Relaxed point defects in Ga5SnSb3Te (P1)

Each is one defect in a periodic cell, named by the atoms that it adds and removes. Nearby atoms may have rearranged, and its site needn't be the most stable one. Unless it was free, the lattice is the bulk crystal's, which may come from another functional.

One Ga vacancy (Ga24Sb15Sn5Te5, charge -3), relaxed in r2SCAN+rVV10:
49
Lattice="-6.1376 6.8455 -6.8577 -6.127 6.8816 6.8468 9.2044 6.8621 0.0009" pbc="T T T"
Sb 1.477 11.661 -6.214
Ga -3.161 9.613 -5.447
Sn -4.628 7.537 -4.831
Ga -3.204 5.419 -4.186
Ga 0.025 12.491 -4.103
Sb -7.69 10.302 -3.51
Sb -1.501 10.345 -3.491
Sb 4.386 10.423 -3.227
Ga -6.307 8.117 -2.889
Ga -3.124 15.105 -2.945
Ga -0.05 8.199 -2.809
Sb -1.666 6.189 -2.13
Sb 1.676 12.79 -2.05
Sb -4.664 13.064 -2.14
Ga -0.051 4.198 -1.474
Ga -9.214 11.078 -1.49
Ga -3.064 11.059 -1.465
Te -1.639 2.089 -0.773
Te -4.656 8.935 -0.788
Te 1.547 9.038 -0.811
Te -7.721 15.835 -0.773
Te -1.596 15.828 -0.777
Ga 0.093 13.729 -0.173
Ga -3.152 6.722 0.039
Ga 2.997 6.91 -0.02
Ga 9.194 6.868 -0.001
Ga -6.113 13.721 -0.005
Sb 4.345 11.594 0.309
Sb 1.483 4.811 0.613
Sb -7.72 11.689 0.618
Sb -1.536 11.721 0.598
Ga -0.065 9.599 1.275
Ga -6.238 9.607 1.35
Ga 5.949 9.784 1.352
Ga -3.056 16.558 1.457
Sn -1.575 7.58 1.948
Sn 4.609 7.591 1.946
Sn 1.489 14.392 1.962
Sn -4.615 14.5 1.997
Ga 3.108 12.392 2.519
Ga -0.074 5.556 2.65
Ga -3.114 12.444 2.623
Sb -4.617 10.351 3.343
Sb 1.515 10.365 3.31
Ga -0.143 15.213 3.843
Ga -3.139 8.228 3.935
Sb -4.707 6.215 4.706
Sb -1.618 13.121 4.723
Ga 0.011 11.129 5.362

One interstitial Te atom (Ga25Sb15Sn5Te6, charge -2), loosely relaxed in r2SCAN+rVV10:
51
Lattice="-6.1376 6.8455 -6.8577 -6.127 6.8816 6.8468 9.2044 6.8621 0.0009" pbc="T T T"
Sb 1.502 11.801 -6.057
Ga -3.205 9.669 -5.519
Sn -4.641 7.601 -4.822
Ga -3.145 5.562 -4.21
Ga -0.03 12.481 -4.038
Sb -1.577 10.369 -3.55
Sb -7.809 10.224 -3.445
Sb 4.591 10.364 -3.428
Ga -0.151 8.217 -3.018
Ga -6.293 8.151 -2.862
Sb -4.894 13.08 -2.308
Sb -1.641 6.216 -2.149
Sb 1.393 13.056 -1.917
Ga -3.249 11.162 -1.69
Ga -0.02 4.237 -1.475
Ga 2.999 11.032 -1.424
Ga -9.254 11.136 -1.412
Te 1.594 8.742 -0.999
Te -4.719 9.018 -0.812
Te -1.596 2.144 -0.698
Te -1.531 15.896 -0.707
Ga 3.235 6.704 -0.202
Ga -3.168 6.877 -0.098
Ga -6.126 13.836 -0.101
Ga 0.032 0.054 0.006
Ga -0.11 13.818 0.162
Sb -1.824 11.793 0.409
Sb 1.436 4.875 0.616
Sb 4.527 11.696 0.611
Sb -7.705 11.832 0.588
Ga -6.248 9.779 1.345
Ga 5.96 9.62 1.397
Ga -3.064 16.609 1.367
Ga 0.644 8.603 1.507
Sn 4.566 7.501 1.906
Sn -1.699 7.597 1.875
Sn -4.642 14.592 1.893
Te 0.503 11.143 1.96
Sn 1.56 14.567 2.03
Ga -3.197 12.535 2.502
Ga -0.343 5.47 2.577
Ga 3.067 12.523 2.666
Ga 2.388 8.112 3.112
Sb -4.616 10.449 3.327
Ga -3.074 8.392 3.94
Ga -0.029 15.158 3.995
Sb 2.372 10.455 4.292
Sb -1.504 12.995 4.514
Sb -4.585 6.39 4.736
Ga 0.143 11.164 5.47
Te -1.566 9.113 6.058

One interstitial Te atom (Ga25Sb15Sn5Te6, charge -1, atomic moments summing to 0.5 μB), relaxed in r2SCAN+rVV10:
51
Lattice="-6.1376 6.8455 -6.8577 -6.127 6.8816 6.8468 9.2044 6.8621 0.0009" pbc="T T T"
Sb 1.499 11.822 -6.049
Ga -3.182 9.654 -5.509
Sn -4.622 7.594 -4.812
Ga -3.142 5.546 -4.202
Ga -0.052 12.495 -4.039
Sb -1.548 10.355 -3.543
Sb -7.794 10.203 -3.439
Sb 4.568 10.376 -3.399
Ga -0.154 8.195 -3.011
Ga -6.272 8.138 -2.859
Sb -4.843 13.07 -2.278
Sb -1.64 6.196 -2.145
Sb 1.394 13.056 -1.931
Ga -3.206 11.104 -1.677
Ga -0.016 4.227 -1.457
Ga 2.959 11.006 -1.376
Ga -9.208 11.184 -1.419
Te 1.617 8.668 -1.022
Te -4.701 9.001 -0.791
Te -1.631 16.054 -0.764
Te -1.596 2.138 -0.701
Ga 3.265 6.659 -0.201
Ga -3.173 6.847 -0.095
Ga -6.103 13.798 -0.077
Ga 0.032 0.069 0.025
Ga -0.121 13.981 0.069
Sb -1.9 12.018 0.418
Sb 1.459 4.85 0.622
Sb 4.514 11.682 0.637
Sb -7.683 11.8 0.618
Ga 0.572 8.597 1.439
Ga 5.973 9.622 1.399
Ga -6.226 9.744 1.367
Ga -3.092 16.637 1.402
Te 0.439 11.165 1.688
Sn -1.696 7.49 1.904
Sn 4.562 7.517 1.897
Sn -4.639 14.593 1.907
Sn 1.538 14.553 2.039
Ga -0.278 5.417 2.617
Ga -3.232 12.542 2.605
Ga 3.135 12.582 2.725
Ga 2.335 8.076 3.028
Sb -4.609 10.427 3.349
Ga -3.035 8.401 3.935
Ga -0.045 15.172 4
Sb 2.228 10.448 4.12
Sb -1.46 12.975 4.528
Sb -4.55 6.426 4.779
Ga 0.146 11.156 5.523
Te -1.532 9.084 6.077

One interstitial Sb atom (Ga25Sb16Sn5Te5, charge +1), loosely relaxed in r2SCAN+rVV10:
51
Lattice="-6.1376 6.8455 -6.8577 -6.127 6.8816 6.8468 9.2044 6.8621 0.0009" pbc="T T T"
Ga -3.216 9.656 -5.56
Sn -4.622 7.536 -4.937
Ga -0.084 12.391 -4.279
Ga -3.159 5.474 -4.225
Sb -7.662 10.335 -3.49
Sb 4.507 10.313 -3.493
Sb -1.626 10.36 -3.535
Ga -0.093 8.31 -2.98
Ga -6.194 8.196 -2.932
Ga -3.091 15.06 -2.875
Sb -1.702 6.377 -2.186
Sb 1.38 13.077 -2.166
Sb -4.666 13.054 -2.13
Ga 0.075 4.524 -1.555
Ga 2.955 11.086 -1.518
Ga -9.107 10.977 -1.423
Ga -3.081 11.069 -1.439
Te -1.894 2.839 -0.885
Te 1.437 8.962 -0.795
Te -4.688 9.018 -0.722
Te -7.701 15.796 -0.745
Te -1.547 15.764 -0.74
Ga -2.862 19.796 -0.109
Ga -3.12 6.924 -0.003
Ga 3.075 6.923 -0.042
Ga -6.099 13.701 -0.009
Ga 0.047 13.712 0.028
Sb 1.491 4.926 0.617
Sb -7.68 11.691 0.647
Sb -1.544 11.678 0.622
Sb 4.322 11.903 0.586
Sb -4.621 18.056 0.743
Sb 7.83 7.729 1.005
Ga -0.095 9.616 1.374
Ga -6.181 9.67 1.43
Ga 5.813 9.987 1.494
Ga -3.067 16.102 1.462
Sn 4.596 7.662 1.93
Sn -1.592 7.58 2.003
Sn -4.62 14.168 2.079
Sn 1.485 14.532 2.054
Ga -0.064 5.588 2.661
Ga -3.007 12.263 2.741
Ga 2.872 12.462 2.688
Sb -4.574 10.277 3.437
Sb 1.53 10.294 3.36
Ga -3.124 8.181 4.031
Ga -0.088 15.177 3.998
Sb -4.556 6.037 4.612
Sb -1.516 13.074 4.792
Ga 0.047 11.035 5.415

One interstitial Sb atom (Ga25Sb16Sn5Te5, charge +3), relaxed in r2SCAN+rVV10:
51
Lattice="-6.1376 6.8455 -6.8577 -6.127 6.8816 6.8468 9.2044 6.8621 0.0009" pbc="T T T"
Sb 1.439 11.577 -6.281
Ga -3.213 9.639 -5.574
Sn -4.601 7.533 -4.896
Sb 1.377 14.319 -4.905
Ga -3.108 5.503 -4.243
Ga -0.317 12.197 -4.172
Sb -1.683 10.111 -3.451
Sb -7.684 10.345 -3.55
Sb 4.6 10.322 -3.529
Ga -0.027 8.124 -2.902
Ga -6.048 8.296 -2.758
Ga -3.175 15.082 -2.833
Sb -1.648 6.174 -2.15
Sb -4.7 13.038 -2.146
Sb 1.414 13.105 -2.102
Ga 3.018 11.042 -1.589
Ga -0.013 4.227 -1.497
Ga -9.196 11.024 -1.485
Ga -3.087 11.096 -1.449
Te -1.586 2.07 -0.849
Te 1.472 8.964 -0.794
Te -1.613 15.84 -0.77
Te -4.609 9.022 -0.649
Ga 3.053 6.854 -0.128
Ga -6.144 13.736 -0.055
Ga -3.049 6.874 -0.035
Ga -0.077 13.767 0.029
Sb 4.419 11.82 0.5
Sb 1.482 4.861 0.574
Sb -7.701 11.699 0.566
Sb -1.566 11.674 0.601
Ga -0.079 9.628 1.336
Ga 5.881 9.82 1.27
Ga -6.239 9.683 1.411
Ga -3.14 16.458 1.395
Sn -4.632 14.409 1.938
Sn -1.547 7.581 1.956
Sn 4.446 7.611 1.958
Sn 1.529 14.465 1.953
Ga -0.022 5.587 2.599
Ga -3.131 12.403 2.596
Ga 2.943 12.403 2.609
Sb 1.512 10.315 3.336
Sb -4.608 10.356 3.359
Ga -3.105 8.275 3.909
Ga -0.094 15.076 3.882
Sb -4.567 6.154 4.538
Sb -1.622 13.079 4.651
Ga -0.076 11.078 5.306
Te -1.6 8.967 6.065
Ga -5.957 6.725 6.651

One interstitial Sb atom (Ga25Sb16Sn5Te5, charge -1), loosely relaxed in r2SCAN+rVV10:
51
Lattice="-6.1376 6.8455 -6.8577 -6.127 6.8816 6.8468 9.2044 6.8621 0.0009" pbc="T T T"
Sb 1.484 11.743 -6.146
Ga -3.099 9.575 -5.42
Sn -4.621 7.558 -4.842
Ga -3.354 5.386 -4.165
Ga -0.021 12.475 -4.102
Sb -7.753 10.521 -3.54
Sb -1.493 10.336 -3.426
Ga -0.329 7.963 -3.292
Sb 4.368 10.237 -3.32
Ga -6.205 8.494 -2.998
Ga -3.096 15.073 -2.866
Sb -4.672 13.012 -2.298
Sb -1.787 6.121 -2.17
Sb 1.499 13.405 -2.134
Te 1.942 7.918 -1.789
Ga -0.049 4.241 -1.531
Ga -9.258 11.138 -1.457
Ga -3.042 11.123 -1.405
Ga 2.967 11.387 -1.317
Te -4.685 9.049 -0.773
Sb 0.714 10.173 -0.802
Te -1.631 2.143 -0.738
Te -1.626 15.903 -0.714
Ga -6.212 13.611 -0.274
Ga -0.038 0.079 0.037
Ga -3.039 6.989 0.001
Ga -0.013 13.84 0.006
Ga 3.152 6.577 0.101
Sb 1.457 4.654 0.587
Sb -7.805 11.701 0.649
Sb 4.585 11.846 0.674
Sb -1.655 11.865 0.745
Ga -6.257 9.689 1.367
Ga 5.983 9.712 1.37
Ga -3.237 16.518 1.418
Ga -0.078 9.833 1.6
Sn -4.728 14.387 1.671
Sn 4.58 7.597 2.014
Sn -1.53 7.734 1.989
Sn 1.468 14.509 2.046
Ga -0.068 5.647 2.483
Ga 3.013 12.511 2.697
Ga -3.189 12.582 2.775
Sb -4.62 10.398 3.319
Sb 1.642 10.374 3.465
Ga -3.167 8.267 3.936
Ga -0.132 15.079 4.034
Sb -4.715 6.301 4.782
Sb -1.467 12.914 4.815
Ga 0.134 10.986 5.468
Te -1.585 8.966 6.067

One interstitial Sb atom (Ga25Sb16Sn5Te5, charge -3), loosely relaxed in r2SCAN+rVV10:
51
Lattice="-6.1376 6.8455 -6.8577 -6.127 6.8816 6.8468 9.2044 6.8621 0.0009" pbc="T T T"
Sn -4.28 7.073 -6.054
Sb 1.077 11.199 -5.949
Ga -3.285 9.478 -5.531
Sb 2.158 13.759 -5.547
Ga -3.179 5.721 -4.122
Ga -0.36 12.334 -3.943
Sb 4.462 10.472 -3.584
Sb -7.489 10.105 -3.439
Sb -1.862 10.272 -3.362
Ga -5.564 7.86 -3.248
Ga -0.108 8.36 -2.917
Ga -3.172 15.07 -2.842
Sb -1.625 6.382 -2.077
Sb 1.434 13.135 -2.129
Sb -4.711 13.045 -2.008
Ga -9.049 11.031 -1.495
Ga 2.972 11.11 -1.505
Ga 0.02 4.448 -1.42
Ga -3.202 11.014 -1.227
Te -1.88 2.608 -1.012
Te -1.535 15.805 -0.757
Te -7.597 15.902 -0.75
Te 1.432 9.006 -0.72
Te -4.747 8.954 -0.533
Ga -6.242 13.721 0.049
Ga -3.07 6.944 0.075
Ga 3.015 6.916 0.076
Ga 0.095 13.705 0.074
Sb 4.587 11.7 0.51
Sb 1.481 4.861 0.732
Sb -7.69 11.605 0.745
Sb -1.58 11.732 0.727
Ga 6.122 9.698 1.429
Ga -3.139 16.344 1.353
Ga -0.105 9.657 1.463
Ga -6.206 9.594 1.59
Sn 4.577 7.645 2.03
Sn -4.653 14.35 2.03
Sn -1.532 7.572 2.067
Sn 1.52 14.384 2.177
Ga 3.148 12.344 2.581
Ga -3.174 12.346 2.746
Ga -0.1 5.508 2.769
Sb 1.549 10.377 3.401
Sb -4.59 10.289 3.538
Ga -0.327 15.213 3.848
Ga -3.01 8.233 4.096
Sb -4.56 6.19 4.696
Sb -1.716 13.167 4.779
Ga 0.559 11.977 5.272
Ga 2.178 13.82 5.505

One interstitial Sb atom (Ga25Sb16Sn5Te5, charge +2, atomic moments summing to 0.5 μB), relaxed in r2SCAN+rVV10:
51
Lattice="-6.1376 6.8455 -6.8577 -6.127 6.8816 6.8468 9.2044 6.8621 0.0009" pbc="T T T"
Ga -3.193 9.67 -5.579
Sb 1.641 14.473 -5.631
Sn -4.559 7.554 -4.856
Ga -3.115 5.446 -4.223
Ga -0.15 12.359 -4.219
Sb -7.653 10.324 -3.532
Sb -1.639 10.296 -3.505
Sb 4.528 10.323 -3.467
Ga -6.188 8.201 -2.862
Ga -0.081 8.266 -2.938
Ga -3.108 15.068 -2.862
Sb -1.685 6.321 -2.164
Sb -4.681 13.062 -2.132
Sb 1.38 13.074 -2.149
Ga 0.056 4.449 -1.535
Ga -9.128 10.974 -1.477
Ga 2.96 11.081 -1.5
Ga -3.096 11.086 -1.446
Te -1.821 2.633 -0.863
Te 1.448 8.958 -0.784
Te -7.705 15.801 -0.766
Te -4.677 9.018 -0.719
Te -1.561 15.784 -0.745
Ga -3.114 6.919 -0.012
Ga 3.072 6.906 -0.049
Ga -6.112 13.713 -0.016
Ga 0.024 13.719 0.029
Ga -2.649 19.811 0.024
Sb 1.487 4.914 0.617
Sb -7.687 11.687 0.596
Sb -1.556 11.682 0.609
Sb 4.337 11.904 0.592
Sb -4.672 18.193 0.685
Ga -0.097 9.627 1.359
Ga -6.202 9.675 1.416
Ga 5.827 9.957 1.411
Ga -3.077 16.237 1.446
Sn 4.569 7.658 1.94
Sn -1.579 7.582 1.977
Sn -4.629 14.268 2.041
Sn 1.489 14.524 2.034
Ga -0.06 5.593 2.651
Ga -3.044 12.324 2.686
Ga 2.872 12.461 2.695
Sb 1.527 10.295 3.343
Sb -4.585 10.319 3.397
Ga -3.115 8.23 3.985
Ga -0.105 15.137 3.966
Sb -4.552 6.086 4.606
Sb -1.563 13.075 4.756
Ga 0.002 11.047 5.35

One interstitial Sb atom (Ga25Sb16Sn5Te5, charge -2, atomic moments summing to 0.5 μB), loosely relaxed in r2SCAN+rVV10:
51
Lattice="-6.1376 6.8455 -6.8577 -6.127 6.8816 6.8468 9.2044 6.8621 0.0009" pbc="T T T"
Sb 1.068 11.133 -5.922
Sn -4.473 7.225 -5.664
Ga -3.238 9.561 -5.631
Sb 1.954 13.763 -5.577
Ga -3.088 5.549 -4.242
Ga -0.37 12.371 -3.948
Sb 4.459 10.463 -3.552
Sb -7.546 10.188 -3.464
Sb -1.849 10.274 -3.41
Ga -5.804 8.002 -3.159
Ga -0.079 8.373 -2.981
Ga -3.15 15.066 -2.825
Sb -1.638 6.393 -2.187
Sb 1.424 13.129 -2.116
Sb -4.689 13.037 -2.035
Ga 0.026 4.478 -1.516
Ga -9.068 10.996 -1.462
Ga 2.99 11.134 -1.453
Ga -3.18 11.007 -1.26
Te -1.844 2.641 -0.992
Te 1.437 9.003 -0.753
Te -7.591 15.887 -0.79
Te -1.504 15.779 -0.726
Te -4.729 8.942 -0.577
Ga -3.04 6.928 0.006
Ga -6.198 13.724 0.028
Ga 3.02 6.923 0.05
Ga 0.139 13.689 0.119
Sb 4.58 11.75 0.577
Sb 1.457 4.881 0.659
Sb -7.61 11.577 0.676
Sb -1.551 11.705 0.702
Ga 6.095 9.73 1.406
Ga -3.098 16.334 1.363
Ga -0.068 9.648 1.451
Ga -6.175 9.569 1.582
Sn -1.536 7.569 2.035
Sn 4.561 7.677 2.009
Sn -4.608 14.329 2.007
Sn 1.553 14.378 2.23
Ga -0.072 5.533 2.735
Ga -3.137 12.325 2.726
Ga 3.235 12.403 2.743
Sb 1.609 10.375 3.378
Sb -4.543 10.264 3.511
Ga -0.288 15.236 3.871
Ga -3.029 8.164 4.089
Sb -1.696 13.186 4.763
Sb -4.55 6.214 4.976
Ga 0.453 11.778 5.295
Ga 2.026 13.753 5.452

One interstitial Sb atom (Ga25Sb16Sn5Te5, charge -4, atomic moments summing to 0.5 μB), loosely relaxed in r2SCAN+rVV10:
51
Lattice="-6.1376 6.8455 -6.8577 -6.127 6.8816 6.8468 9.2044 6.8621 0.0009" pbc="T T T"
Sb 1.135 11.32 -6.046
Sn -4.298 7.06 -5.945
Sb 2.123 13.937 -5.709
Ga -3.219 9.449 -5.639
Ga -3.138 5.558 -4.177
Ga -0.335 12.307 -4.029
Sb 4.414 10.42 -3.573
Sb -7.451 10.052 -3.455
Sb -1.854 10.261 -3.418
Ga -5.733 7.777 -3.262
Ga -0.108 8.349 -2.942
Ga -3.183 15.063 -2.842
Sb -1.64 6.372 -2.122
Sb 1.369 13.116 -2.144
Sb -4.702 13.024 -2.005
Ga -8.945 10.925 -1.486
Ga 2.965 11.142 -1.474
Ga -0.068 4.387 -1.377
Ga -3.162 11.01 -1.248
Te -2.243 2.904 -0.962
Te -7.495 15.934 -0.776
Te 1.431 9.003 -0.734
Te -1.545 15.778 -0.738
Te -4.741 8.955 -0.577
Ga -3.067 6.945 0.05
Ga 3.031 6.899 0.038
Ga -6.232 13.707 0.055
Ga 0.07 13.681 0.103
Sb 4.499 11.794 0.607
Sb 1.499 4.821 0.705
Sb -7.616 11.545 0.732
Sb -1.609 11.701 0.772
Ga -3.207 16.364 1.352
Ga -0.079 9.654 1.48
Ga 5.998 9.792 1.547
Ga -6.132 9.553 1.594
Sn -1.497 7.536 2.043
Sn 4.559 7.635 2.036
Sn -4.646 14.308 2.034
Sn 1.533 14.395 2.193
Ga 3.118 12.359 2.731
Ga -0.061 5.467 2.76
Ga -3.275 12.227 2.809
Sb 1.517 10.37 3.469
Sb -4.641 10.113 3.671
Ga -0.37 15.146 3.847
Ga -2.94 8.1 4.134
Sb -1.715 13.061 4.765
Sb -4.464 6.071 4.872
Ga 0.812 12.328 5.209
Ga 2.385 14.359 5.26

One interstitial Sn atom (Ga25Sb15Sn6Te5, charge -2), loosely relaxed in r2SCAN+rVV10:
51
Lattice="-6.1376 6.8455 -6.8577 -6.127 6.8816 6.8468 9.2044 6.8621 0.0009" pbc="T T T"
Sb 1.293 12.011 -5.994
Ga -3.202 9.698 -5.529
Sn -4.656 7.632 -4.884
Ga -3.14 5.61 -4.24
Ga -0.309 12.622 -4.019
Sb -7.842 10.203 -3.534
Sb -1.594 10.356 -3.536
Sb 4.606 10.419 -3.431
Ga -3.502 14.798 -3.236
Ga -0.054 8.2 -3.112
Ga -6.264 8.187 -2.901
Sb -4.988 12.834 -2.339
Sb -1.662 6.288 -2.159
Sb 1.462 13.008 -2.083
Ga -0.073 4.273 -1.569
Ga -3.071 11.153 -1.466
Ga -9.128 11.316 -1.53
Ga 3.068 11.044 -1.439
Te 1.435 8.935 -0.92
Te -2.084 14.307 -0.937
Te -1.661 2.18 -0.791
Te -4.712 8.996 -0.815
Sn -2.074 17.052 -0.742
Ga 2.977 6.828 -0.257
Ga -6.078 13.804 -0.115
Ga -0.023 0.113 -0.04
Ga -3.1 6.945 -0.006
Ga 0.108 13.353 0.107
Sb 1.402 4.845 0.522
Sb -7.675 11.822 0.588
Sb 4.5 11.787 0.648
Sb -1.43 11.252 0.69
Ga -6.285 9.684 1.303
Ga 5.893 9.661 1.324
Ga -3.27 16.893 1.528
Ga 0.472 9.542 1.672
Sn 4.364 7.617 1.771
Sn -4.48 14.59 1.793
Sn -1.465 7.686 1.896
Sn 1.491 14.459 1.998
Ga -3.043 12.48 2.402
Ga -0.352 5.393 2.453
Ga 3.102 12.55 2.766
Sb -4.655 10.517 3.238
Ga -3.064 8.51 3.811
Ga -0.103 15.139 3.921
Sb 2.016 10.47 4.039
Sb -1.614 13.05 4.576
Sb -4.529 6.541 4.709
Ga 0.014 11.233 5.57
Te -1.573 9.084 6.058

One interstitial Sn atom (Ga25Sb15Sn6Te5, charge -4), loosely relaxed in r2SCAN+rVV10:
51
Lattice="-6.1376 6.8455 -6.8577 -6.127 6.8816 6.8468 9.2044 6.8621 0.0009" pbc="T T T"
Ga 3.145 13.517 -6.708
Ga -3.107 9.546 -5.616
Sn -4.583 7.549 -4.809
Ga 0.11 12.315 -4.385
Ga -3.052 5.55 -4.142
Sb -1.559 10.411 -3.62
Sb -7.619 10.303 -3.359
Sb 4.589 10.367 -3.413
Ga -2.697 14.694 -3.336
Ga 0.022 8.387 -3.125
Ga -6.175 8.148 -2.844
Sb -1.49 6.469 -2.223
Sb 1.474 12.939 -2.204
Sb -4.613 13.062 -2.168
Ga 0.161 4.521 -1.476
Ga -3.158 10.967 -1.546
Ga -9.166 10.962 -1.369
Ga 3.138 11.07 -1.288
Sn 7.167 7.658 -0.972
Te 1.483 8.898 -0.86
Te -1.553 15.69 -0.85
Te -4.653 8.875 -0.702
Te -2.094 3.614 -0.589
Ga 3.171 6.829 -0.188
Ga -0.042 13.566 -0.178
Ga -6.19 13.726 -0.125
Ga -3.109 6.543 -0.039
Sb -1.608 11.525 0.51
Sb -4.463 18.197 0.575
Sb 1.618 4.883 0.663
Sb -7.69 11.68 0.667
Sb 4.101 11.917 1.035
Sn 5.237 7.512 1.239
Ga -0.105 9.479 1.313
Ga -6.345 9.527 1.368
Ga -2.931 16.258 1.413
Ga 5.84 10.001 1.702
Sn 1.312 14.376 1.846
Sn -1.63 7.445 1.936
Sn -4.564 14.284 1.851
Ga -3.309 12.087 2.484
Ga -0.027 5.53 2.681
Sb 1.63 9.898 3.226
Sb -4.751 10.092 3.396
Ga 2.328 12.559 3.396
Ga -0.371 14.953 3.711
Ga -3.137 8.061 4.011
Sb -1.778 12.816 4.444
Sb -4.657 6.059 4.851
Ga 0.575 11.639 5.012
Te -1.532 8.995 5.985

One interstitial Sn atom (Ga25Sb15Sn6Te5, charge +1, atomic moments summing to 0.5 μB), relaxed in r2SCAN+rVV10:
51
Lattice="-6.1376 6.8455 -6.8577 -6.127 6.8816 6.8468 9.2044 6.8621 0.0009" pbc="T T T"
Sb 1.447 11.542 -6.283
Ga -3.212 9.611 -5.558
Sn 1.425 14.385 -5.015
Sn -4.626 7.52 -4.928
Ga -3.138 5.509 -4.227
Ga -0.289 12.235 -4.21
Sb -1.673 10.152 -3.473
Sb 4.568 10.313 -3.532
Sb -7.688 10.356 -3.545
Ga -0.052 8.159 -2.913
Ga -3.16 15.078 -2.882
Ga -6.064 8.28 -2.789
Sb -1.649 6.207 -2.159
Sb 1.385 13.076 -2.158
Sb -4.684 13.045 -2.127
Ga 2.998 11.071 -1.583
Ga -0.036 4.25 -1.47
Ga -9.172 11.014 -1.47
Ga -3.08 11.079 -1.446
Te -1.596 2.095 -0.857
Te 1.467 8.962 -0.803
Te -1.598 15.811 -0.785
Te -4.616 9.042 -0.611
Ga 3.039 6.852 -0.104
Ga -3.045 6.903 -0.037
Ga -6.142 13.723 -0.031
Ga -0.013 13.749 -0.004
Sb 4.431 11.84 0.485
Sb 1.479 4.849 0.606
Sb -7.709 11.693 0.606
Sb -1.548 11.684 0.594
Ga -0.079 9.626 1.338
Ga 5.855 9.846 1.315
Ga -6.224 9.691 1.448
Ga -3.147 16.422 1.362
Sn 4.476 7.609 1.928
Sn -1.545 7.578 1.968
Sn -4.624 14.382 1.969
Sn 1.511 14.482 1.967
Ga -0.025 5.587 2.639
Ga -3.11 12.379 2.603
Ga 2.945 12.416 2.592
Sb 1.513 10.325 3.331
Sb -4.605 10.36 3.397
Ga -3.125 8.252 3.917
Ga -0.108 15.085 3.897
Sb -4.577 6.119 4.543
Sb -1.623 13.07 4.672
Ga -0.056 11.068 5.322
Te -1.601 8.959 6.062
Ga 3.224 13.54 6.637

One interstitial Sn atom (Ga25Sb15Sn6Te5, charge -3, atomic moments summing to 0.5 μB), loosely relaxed in r2SCAN+rVV10:
51
Lattice="-6.1376 6.8455 -6.8577 -6.127 6.8816 6.8468 9.2044 6.8621 0.0009" pbc="T T T"
Ga -3.128 9.549 -5.588
Sn -4.577 7.507 -4.836
Ga 0.082 12.311 -4.364
Ga -3.056 5.517 -4.126
Sb -1.588 10.412 -3.592
Sb -7.601 10.332 -3.374
Sb 4.659 10.272 -3.392
Ga -2.738 14.795 -3.316
Ga -0.001 8.412 -3.036
Ga -6.182 8.151 -2.898
Sb -1.492 6.438 -2.187
Sb 1.459 12.969 -2.195
Sb -4.612 13.111 -2.143
Ga 0.243 4.548 -1.485
Ga -3.152 11.016 -1.532
Ga -9.193 10.97 -1.403
Ga 3.107 11.065 -1.388
Sn 7.109 7.468 -0.87
Te -1.974 3.408 -0.802
Te 1.47 8.955 -0.783
Te -1.563 15.704 -0.848
Te -4.726 8.945 -0.72
Ga 3.116 6.848 -0.137
Ga -0.034 13.61 -0.141
Ga -6.201 13.755 -0.094
Ga -3.059 6.869 -0.048
Ga -2.99 20.27 0.155
Sb -1.623 11.584 0.531
Sb -7.717 11.686 0.642
Sb -4.502 18.12 0.63
Sb 1.582 4.883 0.719
Sb 4.402 11.892 0.776
Sn 5.168 7.529 1.318
Ga -6.44 9.509 1.407
Ga -0.095 9.597 1.393
Ga 6.039 9.976 1.546
Ga -2.926 16.209 1.454
Sn -4.618 14.297 1.911
Sn -1.601 7.541 2.008
Sn 1.267 14.322 1.96
Ga -3.386 12.083 2.442
Ga -0.033 5.576 2.709
Ga 2.797 12.414 2.809
Sb 1.659 10.073 3.297
Sb -4.772 10.084 3.367
Ga -0.477 14.745 3.819
Ga -3.175 8.073 4.045
Sb -1.954 12.679 4.519
Sb -4.7 6.046 4.811
Ga 0.507 11.701 5.057
Te -1.567 9.004 5.997

One interstitial Ga atom (Ga26Sb15Sn5Te5, charge +3), relaxed in r2SCAN+rVV10:
51
Lattice="-6.1376 6.8455 -6.8577 -6.127 6.8816 6.8468 9.2044 6.8621 0.0009" pbc="T T T"
Sb 1.522 11.678 -6.211
Ga -3.15 9.583 -5.521
Sn -4.628 7.526 -4.894
Ga -3.107 5.538 -4.199
Ga -0.044 12.4 -4.198
Sb -1.517 10.301 -3.58
Sb -7.666 10.339 -3.511
Sb 4.595 10.325 -3.531
Ga -6.228 8.214 -2.956
Ga -3.066 14.951 -2.966
Ga -0.073 8.21 -2.903
Sb -4.717 13.066 -2.156
Sb -1.618 6.203 -2.138
Sb 1.471 13.068 -2.119
Ga -3.148 11.022 -1.679
Ga -0.032 4.221 -1.495
Ga -9.199 11.053 -1.497
Ga 3.06 11.06 -1.516
Te -4.648 8.941 -0.852
Te 1.464 8.978 -0.783
Te -7.719 15.755 -0.787
Te -1.578 15.811 -0.806
Te -1.566 2.124 -0.736
Ga -3.091 6.858 -0.047
Ga 2.961 6.893 0.033
Ga -6.12 13.705 0.002
Ga -0.036 13.722 -0.047
Sb -1.688 11.638 0.462
Sb 1.494 4.79 0.577
Sb -7.732 11.704 0.588
Sb 4.54 11.683 0.56
Ga -6.105 9.779 1.242
Ga -3.124 16.503 1.337
Ga -0.147 9.616 1.353
Ga 6.071 9.702 1.367
Sn 4.674 7.579 1.88
Sn -1.597 7.536 1.964
Sn -4.599 14.465 1.985
Sn 1.643 14.574 1.986
Ga -0.046 5.56 2.605
Ga -3.172 12.369 2.585
Ga 3.063 12.407 2.632
Ga 0.028 12.456 2.556
Sb -4.607 10.292 3.374
Sb 1.541 10.28 3.401
Ga -3.137 8.187 3.954
Ga -0.001 15.174 3.986
Sb -4.675 6.177 4.718
Sb -1.566 13.065 4.743
Ga -0.005 11.023 5.475
Ga -6.121 6.883 6.812
